Relaxed crystal structures

Y2MgTe4 (Fd-3m), relaxed in r2SCAN+rVV10:
{"group": "Fd-3m", "origin": 2, "cell": {"a": 12.484}, "sites": [["Y", "16c", 0, 0, 0], ["Mg", "8b", 0.375, 0.375, 0.375], ["Te", "32e", 0.246, 0.246, 0.246]]}

Nd2TeS2 (Pnma), relaxed in r2SCAN+rVV10:
{"group": "Pnma", "cell": {"a": 11.668, "b": 4.042, "c": 11.154}, "sites": [["Nd", "4c", 0.9919, 0.25, 0.325], ["Nd", "4c", 0.316, 0.25, 0.4823], ["S", "4c", 0.0399, 0.25, 0.8697], ["S", "4c", 0.8801, 0.25, 0.5563], ["Te", "4c", 0.2291, 0.25, 0.1978]]}
